Relaxed structures: monolayer MoSSe (Se side down) on Ta(111)

The learned potential PET-MAD placed the sheet on the contact. DFT then relaxed the sheet and the contact's outer planes.

The sheet on a slab of the contact (Mo19S19Se19Ta72), relaxed in r2SCAN+rVV10:
129
Lattice="-1.6183 -14.0151 0 11.3283 -8.4091 0 0 0 25.535" pbc="T T F"
Ta 8.631 -19.933 7.017
Ta 4.855 -17.13 7.017
Ta 9.17 -15.261 7.017
Ta 1.079 -14.327 7.017
Ta 5.394 -12.458 7.017
Ta 9.71 -10.589 7.017
Ta 1.618 -9.655 7.017
Ta 5.934 -7.786 7.017
Ta 2.158 -4.983 7.017
Ta 6.473 -14.949 7.716
Ta 2.697 -12.146 7.716
Ta 7.013 -10.278 7.716
Ta -1.079 -9.343 7.716
Ta 3.237 -7.475 7.716
Ta 7.552 -5.606 7.716
Ta -0.539 -4.672 7.716
Ta 3.776 -2.803 7.716
Ta 0 0 7.716
Ta 7.552 -17.441 8.498
Ta 3.776 -14.638 8.498
Ta 8.092 -12.769 8.498
Ta 0 -11.835 8.498
Ta 4.315 -9.966 8.498
Ta 8.631 -8.098 8.498
Ta 0.539 -7.163 8.498
Ta 4.855 -5.295 8.498
Ta 1.079 -2.492 8.498
Ta 8.631 -19.933 9.596
Ta 4.855 -17.13 9.596
Ta 9.17 -15.261 9.596
Ta 1.079 -14.327 9.596
Ta 5.394 -12.458 9.596
Ta 9.71 -10.589 9.596
Ta 1.618 -9.655 9.596
Ta 5.934 -7.786 9.596
Ta 2.158 -4.983 9.596
Ta 6.473 -14.949 10.427
Ta 2.697 -12.146 10.427
Ta 7.013 -10.278 10.427
Ta -1.079 -9.343 10.427
Ta 3.237 -7.475 10.427
Ta 7.552 -5.606 10.427
Ta -0.539 -4.672 10.427
Ta 3.776 -2.803 10.427
Ta 0 0 10.427
Ta 7.552 -17.441 11.469
Ta 3.776 -14.638 11.469
Ta 8.092 -12.769 11.469
Ta 0 -11.835 11.469
Ta 4.315 -9.966 11.469
Ta 8.631 -8.098 11.469
Ta 0.539 -7.163 11.469
Ta 4.855 -5.295 11.469
Ta 1.079 -2.492 11.469
Ta 8.677 -19.957 12.361
Ta 4.819 -17.15 12.387
Ta 9.184 -15.293 12.375
Ta 1.081 -14.283 12.389
Ta 5.432 -12.479 12.39
Ta 9.667 -10.618 12.363
Ta 1.637 -9.629 12.378
Ta 5.931 -7.736 12.36
Ta 2.125 -4.981 12.376
Ta 6.025 -19.624 12.996
Ta 6.971 -10.196 12.993
Ta 11.282 -8.491 12.993
Ta 6.486 -15.097 13.074
Ta 10.725 -13.066 13.115
Ta 2.827 -12.06 13.077
Ta -1.062 -9.413 13.134
Ta 3.287 -7.421 13.133
Ta 3.634 -2.745 13.076
Se 8.555 -19.337 15.053
Se 3.852 -16.558 15.087
Se 8.64 -13.751 15.126
Se 2.017 -13.721 15.088
Se 5.4 -13.552 15.075
Se 0.578 -10.813 15.102
Se 10.212 -10.805 15.065
Se 5.45 -8.101 15.054
Se 3.666 -5.243 15.066
Se 7.023 -16.448 15.287
Se 10.223 -16.41 15.295
Se 3.713 -10.867 15.289
Se 2.084 -8.111 15.301
Se 8.611 -8.07 15.276
Se 0.574 -5.293 15.312
Se 2.153 -2.502 15.284
Se -1.077 -13.629 15.379
Se 7.021 -10.92 15.387
Se 6.94 -5.267 15.372
Mo 7.029 -18.34 16.948
Mo 2.196 -15.542 16.91
Mo 5.342 -15.494 16.907
Mo 3.734 -12.799 16.91
Mo 10.214 -12.715 16.935
Mo -1.116 -9.961 16.924
Mo 3.785 -7.135 16.919
Mo 5.295 -4.34 16.949
Mo 8.574 -21.11 16.991
Mo 8.62 -15.516 16.998
Mo 7.03 -12.809 16.964
Mo 0.551 -12.674 16.957
Mo 2.106 -9.949 16.995
Mo 5.346 -9.916 16.952
Mo 8.665 -9.924 16.993
Mo 6.973 -7.187 16.987
Mo 0.522 -7.14 17.02
Mo 2.166 -4.356 16.992
Mo 0.51 -1.566 16.951
S 3.772 -16.479 18.436
S 2.134 -13.692 18.439
S 5.36 -13.67 18.445
S 8.616 -19.252 18.478
S 6.948 -16.456 18.459
S 10.219 -16.519 18.495
S -1.081 -13.673 18.463
S 8.647 -13.658 18.498
S 3.753 -10.927 18.461
S 6.985 -10.889 18.466
S 10.253 -10.888 18.485
S 0.479 -10.849 18.488
S 2.182 -8.062 18.492
S 5.343 -8.079 18.475
S 8.608 -8.066 18.529
S 3.756 -5.313 18.485
S 6.978 -5.252 18.457
S 0.498 -5.239 18.495
S 2.183 -2.442 18.46

The sheet on a slab of the contact (Mo19S19Se19Ta81), relaxed in r2SCAN+rVV10:
138
Lattice="-1.6183 -14.0151 0 11.3283 -8.4091 0 0 0 26.6754" pbc="T T F"
Ta 7.552 -17.441 7.028
Ta 3.776 -14.638 7.028
Ta 8.092 -12.769 7.028
Ta 0 -11.835 7.028
Ta 4.315 -9.966 7.028
Ta 8.631 -8.098 7.028
Ta 0.539 -7.163 7.028
Ta 4.855 -5.295 7.028
Ta 1.079 -2.492 7.028
Ta 8.631 -19.933 7.774
Ta 4.855 -17.13 7.774
Ta 9.17 -15.261 7.774
Ta 1.079 -14.327 7.774
Ta 5.394 -12.458 7.774
Ta 9.71 -10.589 7.774
Ta 1.618 -9.655 7.774
Ta 5.934 -7.786 7.774
Ta 2.158 -4.983 7.774
Ta 6.473 -14.949 8.516
Ta 2.697 -12.146 8.516
Ta 7.013 -10.278 8.516
Ta -1.079 -9.343 8.516
Ta 3.237 -7.475 8.516
Ta 7.552 -5.606 8.516
Ta -0.539 -4.672 8.516
Ta 3.776 -2.803 8.516
Ta 0 0 8.516
Ta 7.552 -17.441 9.616
Ta 3.776 -14.638 9.616
Ta 8.092 -12.769 9.616
Ta 0 -11.835 9.616
Ta 4.315 -9.966 9.616
Ta 8.631 -8.098 9.616
Ta 0.539 -7.163 9.616
Ta 4.855 -5.295 9.616
Ta 1.079 -2.492 9.616
Ta 8.631 -19.933 10.497
Ta 4.855 -17.13 10.497
Ta 9.17 -15.261 10.497
Ta 1.079 -14.327 10.497
Ta 5.394 -12.458 10.497
Ta 9.71 -10.589 10.497
Ta 1.618 -9.655 10.497
Ta 5.934 -7.786 10.497
Ta 2.158 -4.983 10.497
Ta 6.473 -14.949 11.37
Ta 2.697 -12.146 11.37
Ta 7.013 -10.278 11.37
Ta -1.079 -9.343 11.37
Ta 3.237 -7.475 11.37
Ta 7.552 -5.606 11.37
Ta -0.539 -4.672 11.37
Ta 3.776 -2.803 11.37
Ta 0 0 11.37
Ta 7.552 -17.441 12.449
Ta 3.776 -14.638 12.449
Ta 8.092 -12.769 12.449
Ta 0 -11.835 12.449
Ta 4.315 -9.966 12.449
Ta 8.631 -8.098 12.449
Ta 0.539 -7.163 12.449
Ta 4.855 -5.295 12.449
Ta 1.079 -2.492 12.449
Ta 4.876 -17.105 13.239
Ta 1.566 -9.644 13.217
Ta 8.694 -20.023 13.289
Ta 9.098 -15.299 13.309
Ta 1.059 -14.396 13.336
Ta 5.388 -12.369 13.307
Ta 9.787 -10.601 13.313
Ta 5.944 -7.819 13.256
Ta 2.127 -4.936 13.252
Ta 6.345 -14.763 13.998
Ta 10.69 -13.201 13.971
Ta 2.645 -12.229 14.023
Ta 7.206 -10.27 14.012
Ta 3.899 -2.897 14.041
Ta -0.976 -9.293 14.099
Ta 3.264 -7.313 14.064
Ta 7.505 -5.664 14.057
Ta 0.033 -0.034 14.219
Se 7.89 -18.113 14.902
Se 3.508 -9.814 14.914
Se 0.183 -15.267 16.015
Se 9.653 -9.823 16
Se 9.661 -20.698 16.222
Se 9.751 -15.39 16.163
Se 4.966 -12.591 16.193
Se 3.305 -15.414 16.332
Se 8.13 -12.604 16.318
Se 3.312 -4.179 16.348
Se 0.116 -4.147 16.306
Se 4.969 -18.205 16.357
Se 6.585 -15.531 16.439
Se 1.737 -12.48 16.415
Se 6.379 -9.752 16.413
Se 0.226 -9.711 16.376
Se 4.848 -7.052 16.397
Se 1.805 -7.05 16.38
Se 8.111 -6.866 16.364
Mo 0.039 -0.358 17.783
Mo 9.78 -11.623 17.946
Mo 8.146 -8.822 17.946
Mo 9.777 -17.254 18.02
Mo 8.204 -14.461 18.03
Mo 1.68 -14.423 17.99
Mo 4.92 -14.45 18.008
Mo 6.517 -11.684 18.046
Mo 0.039 -11.589 18.034
Mo 0.09 -6.053 17.962
Mo 1.679 -3.14 17.954
Mo 8.093 -19.97 18.09
Mo 6.59 -17.389 18.131
Mo 3.317 -17.248 18.069
Mo 3.411 -11.574 18.088
Mo 3.287 -6.033 18.116
Mo 6.502 -6.032 18.1
Mo 4.779 -8.877 18.152
Mo 1.771 -8.808 18.177
S 9.827 -9.721 19.366
S 1.592 -1.261 19.4
S 9.743 -21.024 19.457
S 3.289 -15.351 19.539
S 6.558 -15.406 19.546
S 9.818 -15.395 19.501
S 1.708 -12.55 19.522
S 8.204 -12.567 19.528
S 6.558 -9.768 19.542
S 0.076 -4.133 19.458
S 4.919 -18.178 19.633
S 8.236 -18.177 19.619
S 4.931 -12.614 19.573
S 0.048 -9.742 19.575
S 4.896 -6.994 19.646
S 8.159 -7.01 19.562
S 1.637 -6.927 19.619
S 3.244 -4.082 19.553
S 3.279 -9.82 19.702
